Relaxed structures from a DFT study of these cases:
- tetrakis(tert-butoxo)hafnium adsorbed on a full inhibitor layer of pyridine (bound by pyridine → C5H4N* + ½ H2; 4.7 per nm²) on bare Cu(111)
- the reaction Hf(OtBu)4 → C16H35HfO4* + H* (by C-H scission; Hf(OtBu)4 = tetrakis(tert-butoxo)hafnium) at a full inhibitor layer of pyridine (bound by pyridine → C5H4N* + ½ H2; 4.7 per nm²) on bare Cu(111)
- the reaction Hf(OtBu)4 → Hf(OtBu)3* + OtBu* (Hf(OtBu)4 = tetrakis(tert-butoxo)hafnium) at a full inhibitor layer of pyridine (bound by pyridine → C5H4N* + ½ H2; 4.7 per nm²) on bare Cu(111)
- the reaction [C5H4N]* + Hf(OtBu)4 → OtBu* + [C5H4N]Hf(OtBu)3* (Hf(OtBu)4 = tetrakis(tert-butoxo)hafnium) at a full inhibitor layer of pyridine (bound by pyridine → C5H4N* + ½ H2; 4.7 per nm²) on bare Cu(111)
- tetrakis(tert-butoxo)hafnium adsorbed on a full inhibitor layer of pyridine (bound by pyridine → C5H4N* + ½ H2; 4.7 per nm²), less one molecule per cell, on bare Cu(111)
- the reaction Hf(OtBu)4 → C16H35HfO4* + H* (by C-H scission; Hf(OtBu)4 = tetrakis(tert-butoxo)hafnium) at a full inhibitor layer of pyridine (bound by pyridine → C5H4N* + ½ H2; 4.7 per nm²), less one molecule per cell, on bare Cu(111)
- the reaction [C5H4N]* + Hf(OtBu)4 → OtBu* + [C5H4N]Hf(OtBu)3* (Hf(OtBu)4 = tetrakis(tert-butoxo)hafnium) at a full inhibitor layer of pyridine (bound by pyridine → C5H4N* + ½ H2; 4.7 per nm²), less one molecule per cell, on bare Cu(111)
- the reaction Hf(OtBu)4 → Hf(OtBu)3* + OtBu* (Hf(OtBu)4 = tetrakis(tert-butoxo)hafnium) at a full inhibitor layer of pyridine (bound by pyridine → C5H4N* + ½ H2; 4.7 per nm²), less one molecule per cell, on bare Cu(111)

They can include metastable forms and reference structures, such as a clean host or a free molecule. Learned potentials proposed many of the starting structures, and made any amorphous part.

A slab (C51Cu108H64HfN7O4), relaxed in r2SCAN+rVV10 with the first 54 atoms held:
235
Lattice="13.0813 0 0 -6.5407 11.3288 0 0 0 32.5" pbc="T T F"
Cu 2.907 0 6
Cu 7.267 0 6
Cu 11.628 0 6
Cu 0.727 1.259 6
Cu 5.087 1.259 6
Cu 9.448 1.259 6
Cu -1.454 2.518 6
Cu 2.907 2.518 6
Cu 7.267 2.518 6
Cu 0.727 3.776 6
Cu 5.087 3.776 6
Cu 9.448 3.776 6
Cu -1.454 5.035 6
Cu 2.907 5.035 6
Cu 7.267 5.035 6
Cu -3.634 6.294 6
Cu 0.727 6.294 6
Cu 5.087 6.294 6
Cu -1.454 7.553 6
Cu 2.907 7.553 6
Cu 7.267 7.553 6
Cu -3.634 8.811 6
Cu 0.727 8.811 6
Cu 5.087 8.811 6
Cu -5.814 10.07 6
Cu -1.453 10.07 6
Cu 2.907 10.07 6
Cu 1.454 0 8.056
Cu 5.814 0 8.056
Cu 10.174 0 8.056
Cu -0.727 1.259 8.056
Cu 3.634 1.259 8.056
Cu 7.994 1.259 8.056
Cu 1.454 2.518 8.056
Cu 5.814 2.518 8.056
Cu 10.174 2.518 8.056
Cu -0.727 3.776 8.056
Cu 3.634 3.776 8.056
Cu 7.994 3.776 8.056
Cu -2.907 5.035 8.056
Cu 1.454 5.035 8.056
Cu 5.814 5.035 8.056
Cu -0.727 6.294 8.056
Cu 3.634 6.294 8.056
Cu 7.994 6.294 8.056
Cu -2.907 7.553 8.056
Cu 1.454 7.553 8.056
Cu 5.814 7.553 8.056
Cu -5.087 8.811 8.056
Cu -0.727 8.811 8.056
Cu 3.634 8.811 8.056
Cu -2.907 10.07 8.056
Cu 1.454 10.07 8.056
Cu 5.814 10.07 8.056
Cu 2.176 1.246 10.046
Cu 6.546 1.236 10.049
Cu 10.899 3.773 10.049
Cu 8.701 7.531 10.048
Cu 0 0.019 10.1
Cu 8.708 0.007 10.136
Cu 10.902 1.241 10.137
Cu 4.366 2.49 10.147
Cu 8.743 2.497 10.101
Cu 2.185 3.762 10.138
Cu 6.521 3.774 10.131
Cu 0.004 5.008 10.104
Cu 4.36 5 10.091
Cu 8.711 5.012 10.135
Cu -2.214 6.305 10.102
Cu 2.163 6.278 10.073
Cu 6.52 6.265 10.149
Cu -0.014 7.558 10.1
Cu 4.375 7.555 10.096
Cu -2.173 8.791 10.131
Cu 2.155 8.806 10.084
Cu 6.529 8.789 10.14
Cu -4.394 10.052 10.072
Cu 4.383 10.061 10.109
Cu -2.163 11.306 10.094
Cu -0.002 2.514 10.158
Cu -0.015 10.045 10.165
Cu 7.295 2.476 12.036
Cu 2.889 7.563 12.045
Cu -3.642 11.272 12.033
Cu 5.155 1.21 12.15
Cu 2.93 2.405 12.133
Cu -1.453 2.595 12.15
Cu -1.479 5.074 12.052
Cu 2.89 5.099 12.129
Cu 0.701 6.308 12.099
Cu -3.692 8.807 12.059
Cu 2.93 10.041 12.078
Cu -5.806 10.098 12.135
Cu 11.689 0.039 12.169
Cu 9.41 1.138 12.215
Cu 0.794 1.271 12.188
Cu 5.077 3.661 12.236
Cu 9.51 3.774 12.154
Cu 0.704 3.883 12.24
Cu 7.251 4.899 12.21
Cu 5.034 6.262 12.155
Cu 9.41 6.34 12.163
Cu -1.487 7.497 12.219
Cu 7.281 7.537 12.16
Cu 5.078 8.73 12.222
Cu 0.804 8.829 12.217
Cu -1.56 9.964 12.226
Cu 0.696 11.323 12.2
C 6.047 0.395 13.839
C 1.826 2.1 13.814
C 10.444 2.923 13.802
C 4.07 5.54 13.79
C 8.097 6.788 13.83
C 5.615 10.711 13.941
C -0.707 7.49 14
N 9.783 1.752 14.067
N 1.194 3.288 14.088
N 4.575 4.297 14.084
N 7.677 5.501 14.068
N 0.435 8.235 14.096
N 5.485 9.357 14.081
N -1.31 10.655 14.099
H 3.187 7.305 14.621
H 2.797 0.396 14.69
H 7.176 1.973 14.735
H -1.638 4.589 14.69
H -4.299 8.595 14.762
C 6.541 1.119 14.936
C 2.296 1.335 14.897
C 10.888 3.684 14.894
C 3.594 6.328 14.853
C 8.472 7.568 14.936
H -0.546 1.214 14.999
C 12.438 0.138 15.089
H -2.198 6.449 15.137
C -1.261 6.986 15.189
H 1.911 9.094 15.246
C 9.583 1.331 15.313
C 1.021 3.71 15.341
C 4.609 3.852 15.342
C 7.669 4.986 15.295
H 5.594 7.677 15.266
C 1.021 8.469 15.276
C 5.665 8.757 15.262
C -1.646 10.321 15.344
H 9.1 0.365 15.416
H 7.363 3.949 15.381
H -2.305 9.464 15.445
H 4.972 2.842 15.481
H 0.545 4.679 15.462
C 6.235 0.748 16.237
C 2.1 1.759 16.201
C 10.617 3.292 16.196
C 3.679 5.891 16.165
C 8.415 7.051 16.222
C 6.051 10.855 16.323
C 9.954 2.09 16.416
C 1.443 2.962 16.432
C 4.2 4.626 16.417
C 8.023 5.732 16.412
C -0.652 7.21 16.414
C 5.942 9.471 16.415
C 0.522 7.957 16.463
C -1.154 10.996 16.455
H 2.461 1.156 17.029
H -2.154 3.911 17.032
H 3.338 6.527 16.976
H 6.648 1.303 17.076
H -4.409 7.673 17.071
H 12.806 0.126 17.203
H -1.09 6.829 17.333
H 9.74 1.735 17.417
H 1.282 3.336 17.434
H 4.263 4.227 17.423
H 7.988 5.283 17.397
H 1.02 8.166 17.402
H 6.074 8.944 17.353
H 1.921 10.669 17.413
H -1.409 10.664 17.454
H 2.934 9.219 17.559
H 3.681 10.809 17.621
H -3.49 9.555 17.75
C 2.795 10.244 17.911
H -0.492 4.795 18.272
H 1.879 5.499 18.521
H -4.938 9.797 18.742
C -3.851 9.906 18.719
H -3.075 7.227 18.835
H -3.605 10.965 18.807
C -0.553 4.546 19.332
H 8.245 0.907 19.436
H -0.337 3.481 19.447
C 2.597 10.268 19.419
C 1.85 5.22 19.576
H 9.993 0.908 19.743
H 2.181 4.183 19.67
H -1.572 4.735 19.676
O 1.37 9.632 19.722
H 8.506 7.448 19.757
C -3.499 7.637 19.754
H 3.738 8.471 19.773
O -1.787 9.311 19.752
C 9.059 0.375 19.933
C -3.192 9.13 19.855
H 4.692 9.96 19.886
O 0.069 6.755 19.953
C 0.436 5.398 20.121
H 2.547 5.858 20.125
C 3.724 9.509 20.115
Hf -0.098 8.615 20.42
H -3.054 7.104 20.6
H 8.869 0.378 21.008
H 3.581 9.519 21.198
C -3.652 9.678 21.203
H -4.732 9.568 21.325
H -3.397 10.736 21.283
C 0.377 5.061 21.607
H 0.648 4.018 21.784
H -0.632 5.229 21.99
H -3.155 9.141 22.015
H 1.066 5.7 22.165
O -0.123 8.723 22.329
H 0.073 11.163 23.298
H 2.098 9.671 23.391
C 0.056 9.041 23.695
H -1.53 10.507 23.667
H 1.92 7.957 23.807
C -0.471 10.454 23.926
C 1.546 8.962 24.012
H -0.367 7.017 24.316
H -1.788 8.073 24.262
C -0.728 8.026 24.52
H -0.352 10.75 24.97
H 1.737 9.196 25.061
H -0.621 8.225 25.588

A slab (C51Cu108H64HfN7O4), relaxed in r2SCAN+rVV10 with the first 54 atoms held:
235
Lattice="13.0813 0 0 -6.5407 11.3288 0 0 0 32.5" pbc="T T F"
Cu 2.907 0 6
Cu 7.267 0 6
Cu 11.628 0 6
Cu 0.727 1.259 6
Cu 5.087 1.259 6
Cu 9.448 1.259 6
Cu -1.454 2.518 6
Cu 2.907 2.518 6
Cu 7.267 2.518 6
Cu 0.727 3.776 6
Cu 5.087 3.776 6
Cu 9.448 3.776 6
Cu -1.454 5.035 6
Cu 2.907 5.035 6
Cu 7.267 5.035 6
Cu -3.634 6.294 6
Cu 0.727 6.294 6
Cu 5.087 6.294 6
Cu -1.454 7.553 6
Cu 2.907 7.553 6
Cu 7.267 7.553 6
Cu -3.634 8.811 6
Cu 0.727 8.811 6
Cu 5.087 8.811 6
Cu -5.814 10.07 6
Cu -1.453 10.07 6
Cu 2.907 10.07 6
Cu 1.454 0 8.056
Cu 5.814 0 8.056
Cu 10.174 0 8.056
Cu -0.727 1.259 8.056
Cu 3.634 1.259 8.056
Cu 7.994 1.259 8.056
Cu 1.454 2.518 8.056
Cu 5.814 2.518 8.056
Cu 10.174 2.518 8.056
Cu -0.727 3.776 8.056
Cu 3.634 3.776 8.056
Cu 7.994 3.776 8.056
Cu -2.907 5.035 8.056
Cu 1.454 5.035 8.056
Cu 5.814 5.035 8.056
Cu -0.727 6.294 8.056
Cu 3.634 6.294 8.056
Cu 7.994 6.294 8.056
Cu -2.907 7.553 8.056
Cu 1.454 7.553 8.056
Cu 5.814 7.553 8.056
Cu -5.087 8.811 8.056
Cu -0.727 8.811 8.056
Cu 3.634 8.811 8.056
Cu -2.907 10.07 8.056
Cu 1.454 10.07 8.056
Cu 5.814 10.07 8.056
Cu 2.174 1.242 10.045
Cu 6.544 1.232 10.047
Cu 10.896 3.767 10.049
Cu 8.699 7.524 10.048
Cu -0.001 0.014 10.095
Cu 8.707 0.001 10.13
Cu 10.9 1.235 10.134
Cu 4.363 2.484 10.141
Cu 8.741 2.491 10.099
Cu 2.182 3.757 10.133
Cu 6.52 3.769 10.127
Cu 0 5.005 10.1
Cu 4.357 4.995 10.089
Cu 8.708 5.006 10.133
Cu -2.217 6.299 10.098
Cu 2.16 6.271 10.073
Cu 6.517 6.26 10.147
Cu 4.374 7.548 10.094
Cu -0.015 7.554 10.093
Cu -2.177 8.783 10.122
Cu 2.157 8.8 10.077
Cu 6.529 8.783 10.136
Cu -4.396 10.046 10.069
Cu 4.383 10.054 10.103
Cu -2.165 11.303 10.089
Cu -0.006 2.51 10.151
Cu -0.015 10.041 10.151
Cu 7.296 2.472 12.037
Cu 2.888 7.554 12.046
Cu -3.644 11.267 12.032
Cu 5.155 1.206 12.145
Cu 2.927 2.399 12.131
Cu -1.459 2.586 12.148
Cu -1.484 5.067 12.051
Cu 2.886 5.09 12.127
Cu 0.694 6.304 12.099
Cu -3.694 8.798 12.056
Cu 2.934 10.035 12.07
Cu -5.808 10.095 12.13
Cu 11.689 0.03 12.164
Cu 9.408 1.129 12.213
Cu 0.791 1.269 12.175
Cu 5.079 3.653 12.226
Cu 9.508 3.766 12.155
Cu 0.696 3.88 12.232
Cu 7.249 4.896 12.213
Cu 5.028 6.255 12.156
Cu 9.41 6.332 12.159
Cu -1.485 7.491 12.208
Cu 7.282 7.532 12.159
Cu 5.077 8.719 12.213
Cu 0.811 8.831 12.198
Cu -1.561 9.954 12.204
Cu 0.694 11.319 12.19
C 6.045 0.377 13.83
C 1.812 2.099 13.808
C 10.427 2.909 13.806
C 4.078 5.528 13.793
C 8.091 6.795 13.834
C 5.611 10.688 13.932
C -0.671 7.478 13.976
N 9.769 1.735 14.071
N 1.186 3.291 14.079
N 4.584 4.282 14.073
N 7.667 5.509 14.071
N 0.462 8.238 14.073
N 5.484 9.333 14.075
N -1.32 10.636 14.07
H 3.16 7.266 14.644
H 2.754 0.383 14.693
H -1.633 4.56 14.699
H 7.174 1.934 14.763
H -4.265 8.586 14.763
C 6.533 1.08 14.944
C 2.261 1.328 14.895
C 10.894 3.653 14.9
C 3.575 6.29 14.864
C 8.503 7.561 14.938
H -0.571 1.193 14.992
C 12.417 0.117 15.082
H -2.159 6.436 15.114
C -1.229 6.985 15.167
H 1.929 9.115 15.22
C 9.587 1.302 15.316
C 1.008 3.716 15.33
C 4.61 3.816 15.323
C 7.68 4.987 15.296
H 5.593 7.654 15.261
C 1.04 8.489 15.253
C 5.657 8.735 15.257
C -1.669 10.284 15.305
H 9.101 0.337 15.416
H 4.981 2.808 15.448
H 7.361 3.954 15.381
H 0.542 4.69 15.446
H -2.33 9.429 15.388
C 6.216 0.689 16.236
C 2.051 1.75 16.197
C 10.658 3.24 16.203
C 3.638 5.826 16.168
C 8.49 7.031 16.221
C 6.011 10.837 16.319
C 9.987 2.042 16.421
C 1.41 2.962 16.425
C 4.174 4.566 16.406
C 8.078 5.716 16.408
C -0.639 7.245 16.393
C 0.531 7.997 16.444
C 5.916 9.453 16.413
C -1.18 10.938 16.429
H 2.387 1.139 17.028
H -2.076 3.838 17.038
H 3.259 6.434 16.984
H 6.622 1.23 17.087
H -4.276 7.636 17.065
H 12.746 0.114 17.2
H -1.093 6.897 17.314
H 9.795 1.67 17.42
H 1.247 3.339 17.427
H 4.225 4.147 17.404
H 8.066 5.255 17.388
H 1.005 8.233 17.388
H 6.046 8.931 17.354
H 2.012 10.534 17.42
H -1.44 10.588 17.42
H 3.03 9.129 17.785
H -3.742 10.197 17.791
H 3.687 10.752 17.965
C 2.786 10.149 18.089
H -0.272 5.049 18.24
H -2.705 5.826 18.385
H 4.073 0.958 18.627
C -4.174 10.103 18.79
H -5.134 10.624 18.795
H -4.357 9.044 18.987
H 7.768 0.717 19.288
H -0.623 3.707 19.343
C -0.326 4.758 19.291
C -2.714 5.528 19.435
H 9.998 4.501 19.496
C 2.296 10.182 19.53
C 3.597 0.819 19.598
H 2.676 1.408 19.618
O 1.107 9.415 19.62
H 0.671 4.861 19.724
O -2.008 9.962 19.777
C -3.234 10.67 19.848
H 9.415 0.912 19.918
O -0.889 6.989 19.91
C 8.52 0.285 19.954
C -1.317 5.646 20.039
H -3.411 6.179 19.969
H 3.517 8.525 20.175
H 4.269 1.202 20.37
Hf -0.566 8.832 20.382
H 4.276 10.107 20.42
C 3.331 9.561 20.463
H 8.129 0.3 20.974
C -3.826 10.476 21.241
H -4.778 11.002 21.34
H -3.995 9.414 21.434
C -1.341 5.285 21.521
H 2.966 9.575 21.493
H -1.672 4.255 21.668
H -0.342 5.393 21.948
H -3.137 10.858 21.997
H -2.021 5.949 22.06
O -0.469 8.968 22.283
H 1.465 10.39 23.395
H 1.564 7.875 23.541
H -0.087 11.228 23.568
C -0.226 9.076 23.672
H 0.094 6.954 23.902
C 0.511 10.387 23.925
C 0.626 7.886 24.1
H -2.178 9.91 24.073
H -2.111 8.143 24.159
C -1.57 9.062 24.392
H 0.706 10.527 24.99
H 0.858 7.933 25.166
H -1.434 9.121 25.474

A slab (C51Cu108H64HfN7O4), relaxed in r2SCAN+rVV10 with the first 54 atoms held:
235
Lattice="13.0813 0 0 -6.5407 11.3288 0 0 0 32.5" pbc="T T F"
Cu 2.907 0 6
Cu 7.267 0 6
Cu 11.628 0 6
Cu 0.727 1.259 6
Cu 5.087 1.259 6
Cu 9.448 1.259 6
Cu -1.454 2.518 6
Cu 2.907 2.518 6
Cu 7.267 2.518 6
Cu 0.727 3.776 6
Cu 5.087 3.776 6
Cu 9.448 3.776 6
Cu -1.454 5.035 6
Cu 2.907 5.035 6
Cu 7.267 5.035 6
Cu -3.634 6.294 6
Cu 0.727 6.294 6
Cu 5.087 6.294 6
Cu -1.454 7.553 6
Cu 2.907 7.553 6
Cu 7.267 7.553 6
Cu -3.634 8.811 6
Cu 0.727 8.811 6
Cu 5.087 8.811 6
Cu -5.814 10.07 6
Cu -1.453 10.07 6
Cu 2.907 10.07 6
Cu 1.454 0 8.056
Cu 5.814 0 8.056
Cu 10.174 0 8.056
Cu -0.727 1.259 8.056
Cu 3.634 1.259 8.056
Cu 7.994 1.259 8.056
Cu 1.454 2.518 8.056
Cu 5.814 2.518 8.056
Cu 10.174 2.518 8.056
Cu -0.727 3.776 8.056
Cu 3.634 3.776 8.056
Cu 7.994 3.776 8.056
Cu -2.907 5.035 8.056
Cu 1.454 5.035 8.056
Cu 5.814 5.035 8.056
Cu -0.727 6.294 8.056
Cu 3.634 6.294 8.056
Cu 7.994 6.294 8.056
Cu -2.907 7.553 8.056
Cu 1.454 7.553 8.056
Cu 5.814 7.553 8.056
Cu -5.087 8.811 8.056
Cu -0.727 8.811 8.056
Cu 3.634 8.811 8.056
Cu -2.907 10.07 8.056
Cu 1.454 10.07 8.056
Cu 5.814 10.07 8.056
Cu 6.543 1.231 10.047
Cu -2.171 3.774 10.029
Cu 8.715 7.54 10.045
Cu 2.13 1.228 10.069
Cu 10.874 1.254 10.138
Cu 4.341 2.495 10.124
Cu 8.729 2.49 10.093
Cu 2.167 3.747 10.107
Cu 6.508 3.776 10.12
Cu 0.031 5.013 10.12
Cu 4.364 5.025 10.078
Cu 8.701 5.031 10.089
Cu -2.19 6.316 10.104
Cu 2.186 6.293 10.084
Cu 6.54 6.275 10.112
Cu -0.001 7.534 10.123
Cu 4.362 7.557 10.065
Cu -2.141 8.787 10.149
Cu 2.19 8.834 10.076
Cu 6.546 8.783 10.132
Cu -4.402 10.039 10.083
Cu -0.015 10.067 10.143
Cu -2.179 11.305 10.08
Cu 6.528 11.305 10.144
Cu -0.01 2.499 10.179
Cu 4.326 10.088 10.157
Cu 2.171 11.308 10.283
Cu 7.249 2.485 12.021
Cu 9.474 3.841 12.037
Cu 2.92 5.013 12.05
Cu -1.455 5.079 12.025
Cu -3.621 8.79 12.048
Cu -3.646 11.251 12.012
Cu 5.092 1.241 12.098
Cu 2.857 2.381 12.105
Cu -3.616 6.35 12.121
Cu 0.828 6.266 12.134
Cu 5.081 6.374 12.093
Cu 2.941 7.583 12.086
Cu 5.106 8.83 12.084
Cu 0.773 8.85 12.091
Cu 11.609 0.06 12.191
Cu 11.554 2.619 12.154
Cu 4.999 3.705 12.202
Cu 7.211 4.9 12.182
Cu 7.333 7.478 12.18
Cu 7.313 9.935 12.229
Cu 7.172 0.029 12.26
Cu 0.676 1.205 12.306
Cu 9.356 1.213 12.328
Cu 0.695 3.808 12.263
Cu -1.511 9.961 12.257
Cu -1.42 7.511 12.367
Cu 2.936 10.053 12.709
H 2.117 8.632 13.094
C 10.355 3.26 13.749
C 5.826 0.523 13.825
C 1.932 2.091 13.833
C 8.337 6.575 13.792
C 12.779 0.268 13.898
C 4.864 5.832 13.912
N 4.567 4.503 14.014
N 9.527 2.231 14.109
N 7.756 5.36 14.059
N 0.57 6.573 14.053
N 6.815 10.374 14.111
N -1.396 10.704 14.138
N 1.177 3.188 14.156
C -0.687 7.099 14.163
H -1.589 4.927 14.479
H 2.96 0.382 14.609
H 6.668 2.315 14.609
H 10.18 0.047 14.725
H -3.869 8.307 14.663
H 4.466 9.844 14.698
C 3.481 10.311 14.666
C -2.221 4.095 14.76
C 2.416 1.278 14.873
C 6.145 1.403 14.87
H 11.875 1.936 14.883
H 2.326 5.917 14.892
C 8.758 7.344 14.88
C 12.309 0.963 15.022
H 5.308 7.607 15.013
H 1.024 8.941 14.969
C 1.338 6.312 15.109
C 5.031 6.563 15.09
H 4.079 2.891 15.184
C 4.342 3.935 15.203
H 0.851 10.661 15.249
C 7.612 4.924 15.301
C 6.906 9.862 15.339
C 9.207 2.034 15.39
C 0.904 3.454 15.434
H 7.136 3.961 15.429
H 7.329 8.873 15.41
C -1.767 10.45 15.391
C -1.172 7.252 15.47
H -2.341 9.547 15.547
H 8.547 1.207 15.602
H 0.229 4.272 15.62
H -2.181 7.591 15.614
C 1.225 9.74 15.68
H 3.201 7.819 15.838
C 2.702 9.889 15.917
C 10.564 3.865 16.093
C 5.806 1.119 16.184
C 2.204 1.608 16.199
C 8.593 6.902 16.188
C 12.402 0.438 16.296
C 4.842 5.969 16.33
C 9.716 2.815 16.417
C 4.453 4.637 16.392
C 8.014 5.666 16.407
C 0.889 6.48 16.408
C 1.432 2.726 16.489
C 3.274 8.641 16.539
C 6.452 10.525 16.467
C -1.445 11.285 16.453
C -0.408 6.932 16.585
H 0.7 9.529 16.615
H 4.325 8.799 16.793
H -2.112 4.517 16.862
O 2.843 10.915 16.95
H 2.607 0.989 16.993
H 6.106 1.786 16.985
H -4.168 7.519 17.024
H 12.002 0.984 17.141
H 1.538 6.227 17.237
H 4.975 6.545 17.239
H 4.252 4.137 17.333
H 9.411 2.625 17.441
H 7.87 5.27 17.403
H 2.718 8.379 17.444
H 6.535 10.059 17.443
H 1.203 3.018 17.507
H -1.733 11.014 17.462
H -0.818 7.053 17.585
H 6.515 3.577 18.484
H -1.04 2.926 18.682
Hf 9.272 0.036 18.805
H 0.478 0.891 18.752
O 7.927 1.433 19.04
H 5.247 1.468 19.061
H 1.448 7.418 19.246
O 11 0.636 19.437
H 7.932 4.037 19.443
C 6.951 3.556 19.485
H 3.91 7.861 19.523
C 0.27 0.781 19.817
C -1.196 2.823 19.759
O 2.203 9.856 19.87
C 5.748 1.419 20.03
C 7.104 2.117 19.969
H 10.894 3.214 20
H -6.24 11.047 20.065
C 11.978 1.352 20.162
H 6.31 4.136 20.154
H 5.885 0.368 20.298
H -0.448 3.427 20.28
C 1.289 7.697 20.288
H 1.056 1.291 20.379
H 0.284 8.113 20.383
C 3.741 8.165 20.558
C 2.33 8.729 20.714
H 5.1 1.887 20.774
H 4.478 8.929 20.819
H 1.354 6.799 20.906
H 3.894 7.299 21.206
C 7.771 2.091 21.343
H 8.742 2.588 21.293
H 7.923 1.058 21.668
C 11.704 1.18 21.655
H 11.762 0.122 21.923
H 10.705 1.542 21.902
H 7.163 2.602 22.092
C 2.088 9.183 22.15
H 1.086 9.607 22.245
H -0.65 1.73 22.255
H 2.816 9.95 22.426
H 2.18 8.348 22.848
